Relaxed structures from a DFT study of these cases:
- an O vacancy with added F near the interface of amorphous Al2O3 on β-Ga2O3(-201)
- an O vacancy near the interface of amorphous Al2O3 on β-Ga2O3(-201)

They can include metastable forms and reference structures, such as a clean host or a free molecule. Learned potentials proposed many of the starting structures, and made any amorphous part.

A periodic cell (Al48FGa60O162, net moment 1 μB), relaxed in r2SCAN:
271
Lattice="10.5862 0 0 0.3246 10.5813 0 0 0 25.3893" pbc="T T T"
Al 0.422 9.963 0.032
Ga 5.916 8.722 0.128
Ga 3.645 6.687 0.213
Ga 7.787 0.166 0.43
Ga 9.85 2.266 0.35
Ga 1.65 4.258 0.438
O 3.34 4.879 0.822
O 5.415 6.969 0.779
O 7.566 9.092 1.034
O 0.949 2.694 1.09
O 0.363 5.538 1.089
O 4.729 9.966 1.122
O 9.559 0.488 1.184
O 6.162 4.06 1.228
O 8.351 6.147 1.173
O 6.633 1.459 1.297
O 3.842 1.929 1.26
O 2.575 7.709 1.289
O 10.454 8.509 1.312
O 1.815 10.449 1.319
O 8.724 3.402 1.359
Ga 6.407 5.909 2.028
Ga 4.304 3.787 2.097
Ga 2.049 1.617 2.236
Ga 1.007 7.198 2.249
Ga 8.657 8.04 2.185
Ga 3.183 9.289 2.17
Ga 5.038 0.801 2.428
Ga 7.231 2.914 2.535
Ga 9.341 4.961 2.479
Ga 10.817 10.123 2.633
O 4.902 5.33 3.144
O 2.732 3.227 3.166
O 7.09 7.37 3.154
O 3.29 0.394 3.307
O 9.865 6.726 3.264
O 5.473 2.528 3.359
O 7.657 4.638 3.386
O 2.039 6.045 3.434
O 4.258 8.2 3.423
O 1.463 8.842 3.41
O 0.607 1.086 3.49
O 9.232 9.456 3.453
O 6.432 10.263 3.515
O 8.313 1.771 3.605
O 10.49 3.931 3.551
Ga 3.75 6.511 3.967
Ga 5.96 8.542 4.017
Ga 1.626 4.37 4.068
Ga 7.771 0.107 4.159
Ga 9.994 2.27 4.16
Ga 9.749 6.879 5.136
Ga 3.186 0.516 5.162
Ga 5.369 2.64 5.215
Ga 7.561 4.761 5.233
Ga 1.375 8.951 5.252
O 4.888 0.949 5.728
O 9.268 5.202 5.735
O 0.845 7.274 5.744
O 7.071 3.071 5.76
O 3.062 9.426 5.754
O 4.216 3.841 5.942
O 1.483 4.483 5.933
O 6.403 5.959 5.944
O 3.656 6.604 5.871
O 8.601 8.053 5.944
O 5.856 8.705 5.9
O 7.682 0.254 5.999
O 2.055 1.713 5.963
O 9.868 2.387 6.003
O 10.786 10.165 5.977
Ga 4.849 5.377 6.943
Ga 4.097 8.345 6.944
Ga 0.503 1.128 6.985
Ga 8.106 2.017 7.021
Ga 2.676 3.248 6.973
Ga 10.292 4.136 6.994
Ga 1.898 6.227 6.959
Ga 7.05 7.482 6.956
Ga 9.231 9.581 6.984
Ga 6.254 10.473 6.978
O 9.321 0.766 8.004
O 6.548 1.432 8.008
O 0.923 2.891 7.993
O 8.735 3.561 8.015
O 3.107 5.014 7.982
O 0.354 5.65 8.006
O 5.282 7.114 7.97
O 2.529 7.77 7.956
O 7.463 9.217 7.986
O 4.718 9.878 7.981
O 1.546 0.054 8.208
O 3.728 2.181 8.198
O 5.897 4.31 8.2
O 8.087 6.411 8.204
O 10.272 8.513 8.211
Ga 3.243 0.497 8.753
Ga 5.407 2.637 8.784
Ga 7.579 4.75 8.799
Ga 9.779 6.838 8.785
Ga 1.385 8.951 8.764
Ga 5.195 7.231 9.836
Ga 7.367 9.339 9.849
Ga 9.216 0.888 9.862
Ga 0.811 3.021 9.853
Ga 3.001 5.132 9.853
O 0.33 1.332 10.399
O 2.515 3.447 10.394
O 4.696 5.563 10.419
O 6.886 7.658 10.415
O 9.059 9.783 10.408
O 3.144 0.621 10.612
O 8.058 2.091 10.621
O 5.319 2.755 10.645
O 10.239 4.214 10.626
O 1.842 6.323 10.638
O 9.676 6.962 10.65
O 4.028 8.421 10.594
O 1.274 9.069 10.621
O 6.213 10.553 10.597
O 7.494 4.865 10.663
Ga 1.378 0.255 11.619
Ga 6.51 1.504 11.636
Ga 8.689 3.63 11.65
Ga 2.481 7.848 11.636
Ga 4.666 9.963 11.601
Ga 3.558 2.392 11.653
Ga 5.723 4.501 11.694
Ga 0.283 5.744 11.67
Ga 7.919 6.601 11.703
Ga 10.104 8.711 11.65
O 2.008 1.787 12.619
O 4.153 3.941 12.647
O 2.911 9.582 12.639
O 10.729 10.256 12.614
O 4.771 1.152 12.688
O 6.955 3.261 12.732
O 6.356 6.032 12.682
O 8.551 8.147 12.66
O 7.553 0.429 12.84
O 9.733 2.549 12.822
O 1.332 4.663 12.834
O 9.143 5.371 12.77
O 0.694 7.499 12.75
O 5.709 8.891 12.807
O 3.491 6.817 12.915
Ga 9.258 0.869 13.358
Ga 0.842 2.987 13.355
Ga 5.192 7.24 13.419
Ga 7.389 9.331 13.396
Ga 2.997 5.128 13.456
Al 2.838 9.689 14.409
Al 4.701 1.198 14.489
Al 6.922 3.335 14.53
Al 9.18 5.426 14.599
Al 0.566 7.599 14.559
O 4.494 10.142 14.916
O 6.333 1.713 15.025
O 1.323 0.202 15.076
O 8.575 3.808 15.101
O 0.226 5.928 15.1
O 2.18 8.174 15.075
O 9.136 0.95 15.199
O 3.559 2.342 15.231
O 0.758 2.898 15.185
O 5.714 4.494 15.193
O 5.417 7.327 15.248
O 7.298 9.477 15.244
O 2.922 5.043 15.267
O 8.078 6.636 15.3
O 10.034 8.727 15.396
Al 1.887 1.691 15.905
Al 6.493 6.034 15.89
Al 7.381 0.612 16.08
Al 4.103 3.867 16.08
Al 5.628 8.977 16.125
Al 9.719 2.65 16.236
Al 10.591 10.316 16.206
Al 1.398 5.103 16.437
Al 8.526 8.252 16.425
Al 2.375 8.187 16.859
O 0.233 1.293 17.128
O 8.022 2.153 17.128
O 4.003 8.842 17.071
O 5.643 0.005 17.164
O 10.529 4.116 17.184
O 8.775 10.152 17.227
O 2.738 1.071 17.32
O 1.541 6.711 17.343
O 6.812 8.013 17.31
O 2.697 4.127 17.425
O 6.985 5.222 17.372
O 1.152 9.379 17.426
O 5.148 3.502 17.649
O 9.367 7.166 17.698
Al 4.308 10.501 17.802
Al 7.028 3.413 18.066
Al 1.406 0.292 18.282
Al 8.238 5.948 18.362
Al 7.8 0.573 18.741
Al 3.859 4.065 18.717
Al 0.372 7.408 18.703
Al 10.247 4.104 18.912
O 8.499 4.254 18.97
Al 6.649 8.283 19.081
O 6.718 2.009 19.237
O 3.25 10.227 19.218
O 10.7 5.736 19.562
O 4.18 5.531 19.665
O 7.499 6.813 19.712
O 2.016 7.787 19.7
O 4.954 8.334 19.689
O 7.579 9.653 19.66
O 0.762 0.194 19.903
O 9.12 0.749 19.912
O 0.478 2.916 19.911
O 10.245 8.562 19.937
F 4.921 0.519 20.047
O 3.574 2.898 20.045
Al 3.605 7.165 20.053
Al 5.422 2.234 20.441
Al 4.196 9.751 20.659
Al 1.982 3.082 20.831
Al 1.125 9.003 20.938
Al 9 9.598 20.888
Al 10.455 1.389 20.979
O 5.909 3.852 21.082
Al 0.317 5.821 21.305
Al 5.015 5.374 21.367
Al 7.961 6.521 21.397
O 1.675 4.673 21.678
O 4.038 6.914 21.766
O 2.751 9.464 21.776
O 1.543 1.814 21.939
O 9.219 5.265 21.855
O 8.603 8.056 21.943
O 0.827 7.339 22.041
O 10.505 10.262 21.955
O 5.47 1.651 22.131
O 6.371 6.343 22.079
O 5.326 9.431 22.081
O 9.424 2.252 22.266
O 8.055 10.562 22.307
Al 6.063 0.105 22.747
O 4.281 4.497 22.812
Al 5.403 7.739 22.791
Al 5.623 3.272 22.912
Al 8.87 3.796 22.942
Al 9.17 0.657 23.232
Al 2.623 4.789 23.195
Al 3.059 9.444 23.544
O 7.208 3.822 23.623
Al 1.7 1.731 23.68
Al 8.561 8.321 23.689
Al 0.919 7.394 23.775
O 6.837 8.061 23.967
O 3.028 0.568 24.103
O 2.046 3.413 24.147
O 2.128 6.146 24.235
O 4.196 8.172 24.189
O 9.799 7.069 24.265
O 1.48 8.978 24.276
O 0.196 1.05 24.358
O 9.789 4.174 24.422
O 9.355 9.751 24.417
O 5.262 2.53 24.524
O 6.145 10.557 24.516
O 8.222 1.681 24.678
Al 4.46 1.044 25.148
Al 6.845 2.93 25.247
Al 9.55 5.676 25.314

A periodic cell (Al48FGa60O162, charge -1), relaxed in r2SCAN:
271
Lattice="10.5862 0 0 0.3246 10.5813 0 0 0 25.3893" pbc="T T T"
Al 0.445 9.865 0.03
Ga 5.944 8.649 0.089
Ga 3.669 6.621 0.203
Ga 9.867 2.216 0.361
Ga 1.685 4.216 0.446
Ga 7.817 0.095 0.458
O 5.442 6.909 0.781
O 3.364 4.836 0.881
O 7.577 9.025 1.038
O 0.97 2.649 1.112
O 0.373 5.483 1.091
O 4.748 9.913 1.12
O 9.575 0.421 1.207
O 6.189 3.977 1.196
O 8.36 6.088 1.187
O 6.639 1.387 1.302
O 3.858 1.867 1.254
O 2.606 7.65 1.296
O 10.475 8.446 1.323
O 1.835 10.381 1.317
O 8.8 3.344 1.434
Ga 6.442 5.855 2.023
Ga 4.332 3.729 2.106
Ga 2.072 1.569 2.233
Ga 1.032 7.144 2.247
Ga 8.677 7.984 2.187
Ga 3.206 9.237 2.167
Ga 5.057 0.755 2.424
Ga 7.261 2.866 2.511
Ga 9.377 4.909 2.495
Ga 10.838 10.074 2.635
O 2.765 3.168 3.195
O 4.942 5.28 3.156
O 7.114 7.325 3.172
O 3.308 0.351 3.308
O 9.887 6.683 3.27
O 5.495 2.493 3.353
O 7.667 4.604 3.38
O 2.065 6.002 3.445
O 4.281 8.16 3.429
O 1.483 8.798 3.416
O 0.628 1.038 3.498
O 9.25 9.406 3.465
O 6.449 10.225 3.523
O 8.324 1.732 3.62
O 10.521 3.898 3.587
Ga 3.779 6.468 3.961
Ga 5.982 8.505 4.02
Ga 1.661 4.325 4.08
Ga 7.791 0.065 4.163
Ga 10.012 2.229 4.155
Ga 9.755 6.877 5.136
Ga 3.192 0.516 5.158
Ga 5.377 2.639 5.205
Ga 7.562 4.761 5.221
Ga 1.383 8.947 5.253
O 4.894 0.95 5.727
O 9.269 5.202 5.737
O 7.075 3.074 5.761
O 0.85 7.273 5.75
O 3.068 9.427 5.758
O 4.228 3.842 5.945
O 1.498 4.482 5.943
O 3.669 6.6 5.87
O 5.866 8.702 5.903
O 7.691 0.251 6.002
O 2.066 1.716 5.967
O 9.877 2.383 6.002
O 6.414 5.961 5.95
O 8.612 8.054 5.953
O 10.797 10.165 5.982
Ga 4.859 5.382 6.949
Ga 4.108 8.349 6.941
Ga 0.51 1.134 6.991
Ga 8.115 2.024 7.015
Ga 2.686 3.253 6.982
Ga 10.3 4.142 6.988
Ga 1.909 6.231 6.958
Ga 7.06 7.488 6.965
Ga 9.24 9.588 6.993
Ga 6.263 10.479 6.976
O 9.328 0.78 8.006
O 6.556 1.443 8.006
O 0.93 2.904 7.996
O 8.743 3.571 8.014
O 3.119 5.029 7.988
O 0.361 5.658 8.008
O 5.29 7.128 7.975
O 2.538 7.778 7.958
O 7.47 9.232 7.992
O 4.726 9.888 7.982
O 1.557 0.065 8.21
O 3.74 2.192 8.202
O 5.908 4.322 8.205
O 8.1 6.424 8.21
O 10.286 8.524 8.214
Ga 3.254 0.509 8.759
Ga 5.419 2.649 8.79
Ga 7.591 4.763 8.804
Ga 9.792 6.851 8.792
Ga 1.396 8.963 8.771
Ga 5.191 7.282 9.842
Ga 9.213 0.938 9.864
Ga 0.808 3.071 9.855
Ga 2.999 5.182 9.858
Ga 7.366 9.392 9.855
O 0.33 1.38 10.392
O 2.513 3.495 10.389
O 4.695 5.613 10.42
O 6.886 7.708 10.408
O 9.061 9.831 10.402
O 5.883 0.032 10.589
O 3.141 0.667 10.612
O 8.055 2.149 10.613
O 5.316 2.804 10.646
O 10.235 4.273 10.618
O 1.842 6.377 10.644
O 4.025 8.475 10.599
O 1.274 9.118 10.624
O 7.493 4.92 10.664
O 9.686 7.018 10.651
Ga 1.375 0.314 11.621
Ga 6.507 1.563 11.644
Ga 4.665 10.024 11.612
Ga 3.556 2.448 11.655
Ga 8.689 3.688 11.655
Ga 5.723 4.562 11.702
Ga 0.28 5.801 11.681
Ga 7.915 6.665 11.702
Ga 2.474 7.909 11.653
Ga 10.106 8.769 11.66
O 2.005 1.849 12.614
O 4.146 4.001 12.645
O 2.904 9.646 12.645
O 10.728 10.321 12.613
O 4.761 1.214 12.691
O 6.959 3.333 12.723
O 6.344 6.106 12.682
O 8.549 8.212 12.652
O 7.557 0.481 12.818
O 9.745 2.607 12.811
O 1.33 4.718 12.835
O 9.146 5.453 12.754
O 0.704 7.575 12.775
O 5.721 8.952 12.795
O 3.486 6.881 12.922
Ga 9.252 0.933 13.363
Ga 0.848 3.042 13.382
Ga 5.183 7.32 13.433
Ga 7.395 9.394 13.414
Ga 2.993 5.191 13.459
Al 2.833 9.787 14.418
Al 4.695 1.267 14.505
Al 6.927 3.422 14.53
Al 9.168 5.548 14.584
Al 0.579 7.704 14.6
O 4.496 10.201 14.89
O 6.329 1.801 14.971
O 8.588 3.926 15.043
O 1.338 0.306 15.1
O 0.216 6.028 15.102
O 2.189 8.292 15.129
O 9.126 1.033 15.189
O 0.776 2.992 15.204
O 5.692 4.576 15.162
O 7.306 9.543 15.247
O 3.549 2.391 15.284
O 2.915 5.118 15.266
O 8.036 6.738 15.266
O 5.366 7.433 15.266
O 10.025 8.833 15.404
Al 6.453 6.126 15.859
Al 1.887 1.767 15.989
Al 7.325 0.744 16.129
Al 4.094 3.945 16.085
Al 5.586 9.108 16.146
Al 9.689 2.769 16.207
Al 10.557 10.427 16.212
Al 1.395 5.209 16.447
Al 8.472 8.382 16.416
Al 2.373 8.377 16.929
O 5.668 0.18 17.039
O 7.992 2.343 17.006
O 0.205 1.423 17.088
O 10.508 4.223 17.188
O 4.004 9.066 17.181
O 6.906 5.34 17.343
O 1.518 6.857 17.318
O 6.76 8.148 17.329
O 8.742 10.28 17.251
O 2.681 4.22 17.429
O 2.731 1.108 17.451
O 1.099 9.542 17.477
O 5.121 3.534 17.62
O 9.303 7.291 17.66
Al 4.129 0.148 17.953
Al 6.977 3.453 18.046
Al 1.278 0.503 18.338
Al 8.181 6.044 18.32
Al 3.841 4.069 18.73
Al 0.328 7.463 18.677
Al 7.785 0.542 18.851
O 8.383 4.33 18.916
Al 10.12 4.265 18.891
O 6.68 1.969 19.149
Al 6.587 8.29 19.114
F 2.801 9.958 19.329
O 10.47 5.925 19.523
O 4.583 0.445 19.682
O 4.284 5.489 19.669
O 7.474 6.846 19.709
O 4.871 8.29 19.68
O 7.557 9.621 19.71
O 1.089 1.415 19.759
O 2.026 7.593 19.762
O 10.391 8.697 19.9
O 9.102 0.695 19.962
O 3.527 2.885 19.991
Al 3.629 7.054 20.113
Al 5.282 2.049 20.307
O 0.247 3.606 20.302
Al 1.864 2.858 20.683
Al 4.199 9.705 20.653
Al 9.067 9.606 20.866
Al 10.419 1.308 21.025
O 5.855 3.683 21.041
Al 1.166 8.62 21.072
Al 0.352 5.413 21.19
Al 5.07 5.253 21.382
Al 8.033 6.463 21.36
O 1.898 4.612 21.664
O 4.087 6.806 21.81
O 2.759 9.327 21.78
O 9.195 5.162 21.881
O 8.696 8.003 21.893
O 10.609 10.214 21.917
O 5.433 1.468 22.02
O 6.437 6.255 22.042
O 0.796 7.082 22.029
O 5.359 9.326 22.041
O 1.474 1.843 22.063
O 9.387 2.145 22.318
O 8.103 10.444 22.369
Al 6.412 10.571 22.721
Al 5.626 3.101 22.82
Al 5.449 7.635 22.769
Al 8.85 3.709 22.937
O 4.404 4.434 22.895
Al 2.721 4.679 23.187
Al 9.206 0.58 23.269
O 7.185 3.677 23.589
Al 8.604 8.261 23.639
Al 3.059 9.341 23.553
Al 1.714 1.684 23.741
Al 0.928 7.223 23.756
O 6.885 7.971 23.939
O 3.012 0.458 24.123
O 2.115 3.352 24.213
O 4.239 8.105 24.194
O 2.188 6.042 24.26
O 9.805 6.983 24.273
O 1.476 8.838 24.252
O 0.211 0.971 24.407
O 9.759 4.075 24.447
O 9.403 9.665 24.427
O 5.252 2.363 24.458
O 6.143 10.439 24.496
O 8.228 1.601 24.722
Al 4.454 0.914 25.149
Al 6.795 2.819 25.195
Al 9.544 5.596 25.317

A periodic cell (Al48FGa60O162, charge -1), relaxed in r2SCAN:
271
Lattice="10.5862 0 0 0.3246 10.5813 0 0 0 25.3893" pbc="T T T"
Ga 5.996 8.653 0.161
Ga 9.897 2.256 0.312
Ga 3.726 6.655 0.267
Ga 7.804 0.144 0.352
Ga 1.688 4.262 0.422
O 3.39 4.851 0.836
O 5.493 6.941 0.882
O 7.642 9.07 1.035
O 9.615 0.463 1.111
O 0.995 2.684 1.081
O 0.374 5.504 1.103
O 4.799 9.934 1.131
O 6.22 4.019 1.191
O 8.384 6.125 1.2
O 6.679 1.443 1.274
O 3.901 1.902 1.265
O 2.63 7.669 1.332
O 10.512 8.486 1.306
O 1.873 10.438 1.304
O 8.836 3.38 1.409
Ga 4.361 3.758 2.096
Ga 6.497 5.872 2.074
Ga 2.092 1.604 2.221
Ga 8.717 8.025 2.187
Ga 3.232 9.272 2.164
Ga 1.051 7.19 2.268
Ga 5.09 0.784 2.437
Ga 7.297 2.888 2.484
Ga 9.418 4.935 2.482
Ga 10.858 10.111 2.575
O 2.784 3.2 3.177
O 4.958 5.293 3.166
O 7.166 7.361 3.204
O 3.332 0.377 3.306
O 5.528 2.515 3.348
O 9.917 6.715 3.273
O 7.694 4.629 3.372
O 2.086 6.024 3.449
O 4.305 8.188 3.442
O 1.502 8.842 3.407
O 9.291 9.453 3.448
O 0.641 1.068 3.471
O 6.479 10.251 3.524
O 8.35 1.761 3.607
O 10.543 3.921 3.589
Ga 3.8 6.494 3.963
Ga 6.009 8.53 4.026
Ga 1.683 4.348 4.079
Ga 7.823 0.094 4.156
Ga 10.035 2.251 4.152
Ga 9.767 6.887 5.138
Ga 3.205 0.522 5.157
Ga 5.393 2.648 5.199
Ga 7.578 4.769 5.217
Ga 1.389 8.966 5.241
O 4.906 0.96 5.725
O 9.282 5.211 5.737
O 0.863 7.288 5.747
O 7.09 3.082 5.759
O 3.074 9.437 5.761
O 4.238 3.842 5.945
O 1.509 4.487 5.943
O 6.423 5.964 5.946
O 3.679 6.606 5.873
O 5.876 8.713 5.908
O 7.704 0.26 5.998
O 2.075 1.719 5.965
O 9.889 2.389 6.001
O 8.622 8.061 5.953
O 10.804 10.174 5.987
Ga 4.867 5.383 6.946
Ga 4.112 8.352 6.941
Ga 0.519 1.137 6.993
Ga 8.124 2.026 7.013
Ga 2.696 3.253 6.981
Ga 10.308 4.143 6.989
Ga 1.916 6.236 6.955
Ga 7.066 7.491 6.963
Ga 9.247 9.592 6.993
Ga 6.27 10.482 6.973
O 9.332 0.779 8.009
O 6.564 1.443 8.007
O 0.935 2.9 8
O 8.75 3.569 8.014
O 3.122 5.022 7.986
O 0.367 5.66 8.004
O 5.293 7.125 7.973
O 2.545 7.777 7.961
O 7.475 9.232 7.991
O 4.732 9.89 7.983
O 1.559 0.064 8.217
O 3.742 2.188 8.206
O 5.912 4.318 8.204
O 8.101 6.419 8.208
O 10.286 8.522 8.219
Ga 3.257 0.505 8.764
Ga 5.423 2.645 8.79
Ga 7.595 4.757 8.805
Ga 9.792 6.846 8.789
Ga 1.399 8.96 8.771
Ga 5.181 7.259 9.84
Ga 9.208 0.917 9.866
Ga 0.802 3.044 9.861
Ga 2.992 5.155 9.855
Ga 7.353 9.372 9.854
O 0.323 1.355 10.405
O 2.507 3.469 10.395
O 4.687 5.588 10.417
O 6.876 7.686 10.403
O 9.048 9.811 10.406
O 5.871 0.008 10.597
O 3.132 0.647 10.621
O 8.053 2.12 10.635
O 5.312 2.782 10.649
O 10.223 4.241 10.62
O 1.829 6.343 10.639
O 4.008 8.453 10.588
O 1.264 9.093 10.626
O 7.486 4.887 10.665
O 9.668 6.986 10.65
Ga 1.365 0.283 11.636
Ga 2.463 7.877 11.642
Ga 4.647 9.994 11.613
Ga 6.493 1.539 11.652
Ga 3.542 2.42 11.662
Ga 8.682 3.661 11.671
Ga 5.712 4.529 11.7
Ga 0.27 5.761 11.678
Ga 7.901 6.633 11.699
Ga 10.086 8.736 11.652
O 1.996 1.816 12.636
O 4.136 3.97 12.649
O 8.525 8.185 12.648
O 10.714 10.282 12.618
O 4.75 1.191 12.701
O 6.94 3.296 12.746
O 6.334 6.071 12.668
O 0.673 7.518 12.749
O 2.89 9.613 12.657
O 7.535 0.456 12.835
O 9.742 2.581 12.834
O 1.311 4.673 12.844
O 9.124 5.402 12.763
O 5.692 8.913 12.785
O 3.472 6.844 12.901
Ga 9.238 0.903 13.346
Ga 0.845 3.002 13.427
Ga 5.169 7.273 13.425
Ga 7.359 9.361 13.406
Ga 2.978 5.16 13.453
Al 2.818 9.732 14.439
Al 4.665 1.238 14.51
Al 6.883 3.392 14.556
Al 9.136 5.467 14.594
Al 0.531 7.628 14.557
O 4.481 10.182 14.912
O 6.292 1.757 15.027
O 1.311 0.244 15.127
O 8.558 3.844 15.082
O 0.185 5.957 15.102
O 2.134 8.214 15.078
O 9.103 0.984 15.184
O 5.67 4.56 15.186
O 5.347 7.391 15.242
O 7.225 9.543 15.235
O 3.533 2.357 15.312
O 0.764 2.918 15.255
O 2.883 5.086 15.255
O 8.033 6.685 15.257
O 9.977 8.755 15.353
Al 6.449 6.138 15.924
Al 1.913 1.692 16.024
Al 7.37 0.658 16.053
Al 4.062 3.931 16.095
Al 5.541 9.057 16.161
Al 10.5 10.333 16.193
Al 9.662 2.7 16.251
Al 1.345 5.141 16.441
Al 8.479 8.277 16.412
Al 2.324 8.251 16.864
O 0.143 1.325 17.14
O 7.943 2.21 17.081
O 3.932 8.921 17.079
O 10.452 4.158 17.218
O 6.779 7.959 17.241
O 8.714 10.148 17.182
O 6.979 5.224 17.325
O 1.497 6.761 17.347
O 5.97 10.552 17.307
O 2.616 4.186 17.405
O 1.016 9.39 17.433
O 2.694 0.961 17.476
O 5.062 3.634 17.658
O 9.326 7.183 17.683
Al 6.924 3.419 18.072
Al 1.207 0.334 18.248
Al 4.355 10.424 18.21
Al 8.194 5.953 18.342
Al 7.527 0.507 18.708
Al 3.772 4.253 18.713
Al 0.333 7.422 18.707
Al 10.127 4.161 18.939
O 8.388 4.251 18.993
Al 6.564 8.23 19.027
F 2.859 9.777 19.137
O 6.503 1.97 19.157
O 4.92 8.377 19.465
O 10.576 5.782 19.586
O 4.145 5.686 19.661
O 7.458 6.797 19.691
O 7.463 9.588 19.654
O 8.9 0.72 19.774
O 1.907 7.667 19.84
O 4.164 0.696 19.865
O 1.068 0.751 19.933
O 10.231 8.635 19.903
O 3.373 3.131 19.993
O 0.261 3.067 20.083
Al 3.633 7.383 20.101
Al 5.159 2.151 20.329
Al 10.157 1.402 20.728
Al 2.64 0.362 20.754
Al 1.863 3.153 20.841
Al 8.91 9.636 20.799
O 5.739 3.801 21.002
Al 0.996 8.784 21.086
Al 4.929 5.385 21.326
Al 0.241 5.8 21.333
Al 7.909 6.508 21.371
O 1.572 4.674 21.762
O 4.005 6.968 21.804
O 2.513 9.568 21.79
O 10.446 10.311 21.801
O 2.131 1.778 21.938
O 9.153 5.248 21.863
O 8.593 8.036 21.902
O 5.398 1.579 22.037
O 6.328 6.308 22.055
O 0.727 7.3 22.136
O 9.44 2.228 22.222
O 7.991 10.522 22.301
O 5.056 9.411 22.472
Al 5.973 0.053 22.733
Al 5.566 3.215 22.802
O 4.26 4.512 22.82
Al 5.394 7.676 22.843
Al 8.842 3.766 22.918
Al 9.176 0.63 23.163
Al 2.605 4.759 23.214
Al 3.314 9.367 23.418
O 7.165 3.756 23.535
Al 1.856 1.663 23.694
Al 8.586 8.296 23.653
Al 0.946 7.37 23.87
O 6.88 7.982 23.99
O 3.119 0.475 24.158
O 2.065 3.364 24.157
O 0.282 1.032 24.277
O 2.064 6.052 24.299
O 9.802 7.057 24.303
O 4.216 7.973 24.303
O 1.599 8.942 24.258
O 9.42 9.733 24.343
O 9.752 4.149 24.408
O 5.245 2.467 24.457
O 8.274 1.693 24.648
O 6.285 10.546 24.565
Al 4.531 0.974 25.176
Al 6.814 2.891 25.163
Al 9.555 5.647 25.32
Al 0.522 9.968 25.341
